Relaxed surfaces of NiPb (P4/nmm)

Miller indices refer to the conventional cell with roughly a = 3.6 Å, c = 6.4 Å. A slab's termination, or an adsorbate's site, needn't be the most stable one. Unless it was free, the lattice is the bulk crystal's, which may come from another functional.

A (001) slab (4 Ni and 4 Pb atoms), relaxed in r2SCAN:
8
Lattice="3.4954 0 0 0 3.4954 0 0 0 25.3338" pbc="T T F"
Pb 0.874 0.874 7.223
Ni 2.622 0.874 9.233
Ni 0.874 2.622 9.233
Pb 2.622 2.622 11.232
Pb 0.874 0.874 14.102
Ni 2.622 0.874 16.101
Ni 0.874 2.622 16.101
Pb 2.622 2.622 18.111
